Relaxed structures from a DFT study of SiBr4 adsorbed on fluorinated monoclinic HfO2(-111), with 18.3 F per nm²

They can include metastable forms and reference structures, such as a clean host or a free molecule. Learned potentials proposed many of the starting structures, and made any amorphous part.

A slab (Br4F48Hf36O48Si), relaxed in r2SCAN+rVV10 with the first 48 atoms held:
137
Lattice="11.8704 0 0 -4.9449 11.0328 0 0 0 32" pbc="T T F"
F 9.338 1.95 5.002
F 3.736 5.632 5
F -1.868 9.308 5
F 0.893 5.012 5.549
F 6.496 1.331 5.55
F 7.156 8.689 5.55
F 2.478 2.905 5.79
F 8.741 6.584 5.793
F 3.136 10.257 5.793
F -0.059 2.375 5.91
F 6.208 6.051 5.912
F 0.603 9.726 5.913
F 7.902 3.656 6.112
F 2.297 7.333 6.113
F -3.308 11.009 6.113
F 10.588 0.273 6.436
F 4.982 3.952 6.436
F -0.624 7.63 6.437
O 4.238 0.622 6.831
Hf 9.644 2.478 6.787
O -1.368 4.301 6.831
Hf 4.039 6.155 6.787
O 4.898 7.978 6.832
Hf -1.566 9.832 6.787
Hf 6.326 0.195 7.047
Hf 0.721 3.875 7.045
Hf 6.986 7.552 7.046
Hf 3.796 2.488 7.232
Hf -1.809 6.166 7.234
Hf 4.457 9.844 7.234
F 8.348 0.873 7.5
F 2.743 4.551 7.499
F -2.862 8.229 7.502
Hf 0.484 0.349 7.714
Hf 6.749 4.027 7.713
Hf 1.143 7.705 7.713
F 1.806 2.053 7.871
O 5.873 2.157 7.941
F 8.072 5.729 7.873
O 0.267 5.835 7.941
F 2.467 9.407 7.875
O 6.533 9.512 7.942
O -0.677 2.062 8.205
O 5.588 5.74 8.205
O -0.017 9.419 8.206
O 8.494 3.226 8.455
O 2.889 6.904 8.455
O -2.716 10.583 8.455
O 3.811 2.912 9.171
O -1.794 6.592 9.171
O 4.472 10.268 9.173
O 6.604 0.203 9.483
O 0.995 3.879 9.477
O 7.26 7.558 9.478
O 0.211 0.251 9.816
O 6.477 3.927 9.816
O 0.87 7.606 9.815
Hf 5.503 1.973 10.09
Hf -0.102 5.65 10.088
Hf 6.165 9.327 10.09
O 4.211 0.42 10.268
Hf -0.292 2.312 10.298
O -1.396 4.097 10.265
Hf 5.972 5.988 10.296
O 4.871 7.774 10.272
Hf 0.369 9.666 10.298
O 9.631 1.684 10.537
Hf 8.531 3.471 10.512
O 4.024 5.361 10.532
Hf 2.924 7.146 10.512
O -1.578 9.04 10.537
Hf -2.68 10.826 10.514
Hf 8.345 0.128 10.719
Hf 2.737 3.808 10.715
Hf -2.867 7.488 10.714
O 1.76 1.852 10.988
O 8.024 5.531 10.983
O 2.422 9.202 10.989
O 7.246 1.902 11.34
O 1.637 5.579 11.331
O -3.965 9.259 11.331
O 4.432 2.867 11.637
O -1.176 6.539 11.637
O 5.093 10.215 11.645
O -0.257 2.567 12.352
O 5.996 6.22 12.351
O 0.401 9.911 12.351
O 2.652 0.054 12.607
O 8.914 3.734 12.605
O 3.305 7.393 12.609
F 0.17 0.059 12.927
O 2.368 3.623 12.857
F 6.438 3.726 12.943
O -3.24 7.298 12.852
F 0.827 7.404 12.936
O 3.027 10.966 12.852
Hf 1.491 1.761 13.087
Hf 7.754 5.44 13.081
Hf 2.15 9.109 13.088
F 5.489 1.221 13.31
F -0.112 4.898 13.317
F 6.159 8.556 13.303
Hf 4.445 3.284 13.576
Hf -1.164 6.959 13.575
Hf 5.111 10.635 13.579
Hf 7.525 1.897 13.739
Hf 1.915 5.58 13.76
Hf -3.689 9.252 13.764
O 9.61 1.476 13.917
Hf -1.413 3.302 14.034
O 4.003 5.152 13.975
Hf 4.855 6.976 14.036
O -1.598 8.83 13.957
Hf -0.749 10.656 14.035
F 3.247 1.833 14.382
F -2.361 5.504 14.379
F 3.92 9.172 14.371
F 0.326 2.104 14.693
F 6.604 5.8 14.69
F 0.985 9.464 14.686
F 8.332 3.357 14.914
F 2.706 7.066 14.914
F -2.879 10.736 14.911
F 5.77 2.868 15.016
F 0.167 6.548 15.015
F 6.485 10.186 14.985
F 7.338 0.733 15.218
F 8.039 8.089 15.248
F 1.747 4.431 15.251
F 4.521 0.154 15.817
F -1.072 3.847 15.809
F 5.173 7.501 15.821
Br 9.987 0.838 17.331
Br 2.56 9.298 17.645
Br 6.642 1.703 18.324
Si 8.202 0.177 18.459
Br 3.846 10.938 20.552

A slab (Br4F48Hf36O48Si), relaxed in r2SCAN+rVV10 with the first 48 atoms held:
137
Lattice="11.8704 0 0 -4.9449 11.0328 0 0 0 32" pbc="T T F"
F 9.338 1.95 5.002
F 3.736 5.632 5
F -1.868 9.308 5
F 0.893 5.012 5.549
F 6.496 1.331 5.55
F 7.156 8.689 5.55
F 2.478 2.905 5.79
F 8.741 6.584 5.793
F 3.136 10.257 5.793
F -0.059 2.375 5.91
F 6.208 6.051 5.912
F 0.603 9.726 5.913
F 7.902 3.656 6.112
F 2.297 7.333 6.113
F -3.308 11.009 6.113
F 10.588 0.273 6.436
F 4.982 3.952 6.436
F -0.624 7.63 6.437
O 4.238 0.622 6.831
Hf 9.644 2.478 6.787
O -1.368 4.301 6.831
Hf 4.039 6.155 6.787
O 4.898 7.978 6.832
Hf -1.566 9.832 6.787
Hf 6.326 0.195 7.047
Hf 0.721 3.875 7.045
Hf 6.986 7.552 7.046
Hf 3.796 2.488 7.232
Hf -1.809 6.166 7.234
Hf 4.457 9.844 7.234
F 8.348 0.873 7.5
F 2.743 4.551 7.499
F -2.862 8.229 7.502
Hf 0.484 0.349 7.714
Hf 6.749 4.027 7.713
Hf 1.143 7.705 7.713
F 1.806 2.053 7.871
O 5.873 2.157 7.941
F 8.072 5.729 7.873
O 0.267 5.835 7.941
F 2.467 9.407 7.875
O 6.533 9.512 7.942
O -0.677 2.062 8.205
O 5.588 5.74 8.205
O -0.017 9.419 8.206
O 8.494 3.226 8.455
O 2.889 6.904 8.455
O -2.716 10.583 8.455
O 3.811 2.912 9.173
O -1.794 6.59 9.172
O 4.473 10.271 9.171
O 6.6 0.204 9.478
O 0.998 3.881 9.483
O 7.261 7.556 9.478
O 0.211 0.251 9.816
O 6.476 3.928 9.816
O 0.871 7.604 9.816
Hf 5.504 1.972 10.091
Hf -0.103 5.65 10.091
Hf 6.165 9.327 10.088
O 4.211 0.419 10.272
Hf -0.291 2.311 10.3
O -1.394 4.097 10.27
Hf 5.972 5.989 10.296
O 4.869 7.775 10.263
Hf 0.367 9.666 10.296
O 9.633 1.685 10.537
Hf 8.53 3.47 10.514
O 4.025 5.361 10.536
Hf 2.926 7.148 10.511
O -1.58 9.039 10.532
Hf -2.681 10.825 10.514
Hf 8.345 0.131 10.713
Hf 2.74 3.805 10.72
Hf -2.868 7.487 10.716
O 1.761 1.848 10.989
O 8.027 5.529 10.986
O 2.418 9.208 10.982
O 7.246 1.903 11.333
O 1.64 5.579 11.341
O -3.967 9.258 11.331
O 4.431 2.86 11.648
O -1.174 6.543 11.639
O 5.092 10.215 11.637
O 6.006 6.246 12.345
O -0.26 2.554 12.354
O 0.391 9.898 12.351
O 2.649 0.043 12.609
O 8.914 3.727 12.61
O 3.307 7.411 12.605
O 3.029 10.973 12.846
F 0.169 0.047 12.941
O 2.365 3.611 12.858
F 6.434 3.738 12.924
O -3.239 7.302 12.857
F 0.831 7.403 12.943
Hf 1.49 1.754 13.09
Hf 7.754 5.439 13.08
Hf 2.148 9.117 13.08
F 5.498 1.201 13.303
F -0.118 4.898 13.314
F 6.154 8.572 13.318
Hf 4.454 3.28 13.584
Hf -1.163 6.961 13.578
Hf 5.103 10.633 13.574
Hf 1.918 5.577 13.734
Hf 7.525 1.896 13.757
Hf -3.692 9.255 13.768
O 4.003 5.153 13.914
O 9.618 1.471 13.955
Hf -1.41 3.3 14.041
Hf 4.852 6.978 14.037
O -1.604 8.83 13.974
Hf -0.75 10.653 14.035
F 3.259 1.821 14.38
F -2.365 5.509 14.383
F 3.903 9.181 14.379
F 0.337 2.12 14.696
F 6.584 5.787 14.679
F 0.997 9.473 14.69
F 8.34 3.366 14.916
F 2.728 7.035 14.912
F -2.896 10.742 14.913
F 5.841 2.827 14.98
F 0.16 6.552 15.018
F 6.435 10.217 15.015
F 7.387 0.716 15.232
F 1.729 4.436 15.231
F 8.018 8.101 15.258
F 4.519 0.149 15.819
F -1.087 3.837 15.821
F 5.188 7.522 15.812
Br 4.033 4.345 17.266
Br 7.45 5.373 17.803
Br 6.511 1.932 18.21
Si 5.872 4.005 18.459
Br 5.38 4.403 20.557

A slab (Br4F48Hf36O48Si), relaxed in r2SCAN+rVV10 with the first 48 atoms held:
137
Lattice="11.8704 0 0 -4.9449 11.0328 0 0 0 32" pbc="T T F"
F 9.338 1.95 5.002
F 3.736 5.632 5
F -1.868 9.308 5
F 0.893 5.012 5.549
F 6.496 1.331 5.55
F 7.156 8.689 5.55
F 2.478 2.905 5.79
F 8.741 6.584 5.793
F 3.136 10.257 5.793
F -0.059 2.375 5.91
F 6.208 6.051 5.912
F 0.603 9.726 5.913
F 7.902 3.656 6.112
F 2.297 7.333 6.113
F -3.308 11.009 6.113
F 10.588 0.273 6.436
F 4.982 3.952 6.436
F -0.624 7.63 6.437
O 4.238 0.622 6.831
Hf 9.644 2.478 6.787
O -1.368 4.301 6.831
Hf 4.039 6.155 6.787
O 4.898 7.978 6.832
Hf -1.566 9.832 6.787
Hf 6.326 0.195 7.047
Hf 0.721 3.875 7.045
Hf 6.986 7.552 7.046
Hf 3.796 2.488 7.232
Hf -1.809 6.166 7.234
Hf 4.457 9.844 7.234
F 8.348 0.873 7.5
F 2.743 4.551 7.499
F -2.862 8.229 7.502
Hf 0.484 0.349 7.714
Hf 6.749 4.027 7.713
Hf 1.143 7.705 7.713
F 1.806 2.053 7.871
O 5.873 2.157 7.941
F 8.072 5.729 7.873
O 0.267 5.835 7.941
F 2.467 9.407 7.875
O 6.533 9.512 7.942
O -0.677 2.062 8.205
O 5.588 5.74 8.205
O -0.017 9.419 8.206
O 8.494 3.226 8.455
O 2.889 6.904 8.455
O -2.716 10.583 8.455
O 3.811 2.914 9.169
O -1.794 6.59 9.174
O 4.472 10.268 9.172
O 6.6 0.202 9.478
O 0.995 3.881 9.477
O 7.264 7.558 9.483
O 0.211 0.249 9.816
O 6.476 3.928 9.815
O 0.871 7.607 9.816
Hf 5.503 1.972 10.088
Hf -0.101 5.649 10.09
Hf 6.163 9.328 10.091
O 4.21 0.42 10.266
Hf -0.294 2.311 10.296
O -1.395 4.097 10.272
Hf 5.974 5.988 10.298
O 4.871 7.775 10.268
Hf 0.368 9.667 10.298
O 9.63 1.683 10.532
Hf 8.528 3.468 10.513
O 4.027 5.363 10.536
Hf 2.925 7.149 10.514
O -1.579 9.039 10.537
Hf -2.679 10.826 10.512
Hf 8.342 0.131 10.716
Hf 2.739 3.81 10.713
Hf -2.865 7.483 10.719
O 1.758 1.853 10.983
O 8.027 5.524 10.989
O 2.42 9.207 10.989
O 7.242 1.901 11.331
O 1.64 5.581 11.331
O -3.964 9.257 11.341
O 4.429 2.862 11.637
O -1.172 6.538 11.645
O 5.092 10.222 11.639
O -0.27 2.543 12.351
O 6.005 6.233 12.351
O 0.403 9.922 12.352
O 2.649 0.058 12.605
O 8.909 3.715 12.61
O 3.312 7.409 12.606
F 0.173 0.048 12.945
O 2.365 3.62 12.852
F 6.431 3.726 12.937
O -3.239 7.288 12.853
F 0.83 7.414 12.927
O 3.028 10.978 12.858
Hf 1.488 1.762 13.081
Hf 7.755 5.431 13.088
Hf 2.151 9.115 13.088
F 5.493 1.221 13.317
F -0.106 4.879 13.304
F 6.149 8.575 13.311
Hf 4.441 3.282 13.575
Hf -1.155 6.958 13.579
Hf 5.105 10.64 13.578
Hf -3.686 9.252 13.74
Hf 7.52 1.902 13.76
Hf 1.915 5.575 13.765
O -1.6 8.831 13.918
O 9.607 1.475 13.976
Hf -1.411 3.299 14.036
O 4.006 5.152 13.958
Hf 4.855 6.978 14.035
Hf -0.753 10.658 14.034
F 3.243 1.827 14.38
F -2.345 5.494 14.371
F 3.907 9.188 14.383
F 0.339 2.122 14.691
F 6.59 5.787 14.686
F 0.986 9.46 14.694
F 8.31 3.388 14.914
F 2.724 7.06 14.91
F -2.879 10.713 14.913
F 5.771 2.87 15.016
F 0.218 6.509 14.986
F 6.43 10.222 15.017
F 1.773 4.413 15.249
F 7.998 8.088 15.219
F 7.352 0.754 15.252
F 4.531 0.168 15.809
F -1.093 3.822 15.821
F 5.179 7.508 15.818
Br -1.235 8.193 17.348
Br 8.174 5.599 17.636
Br 7.28 9.024 18.332
Si -3.019 7.511 18.464
Br -2.435 7.231 20.558
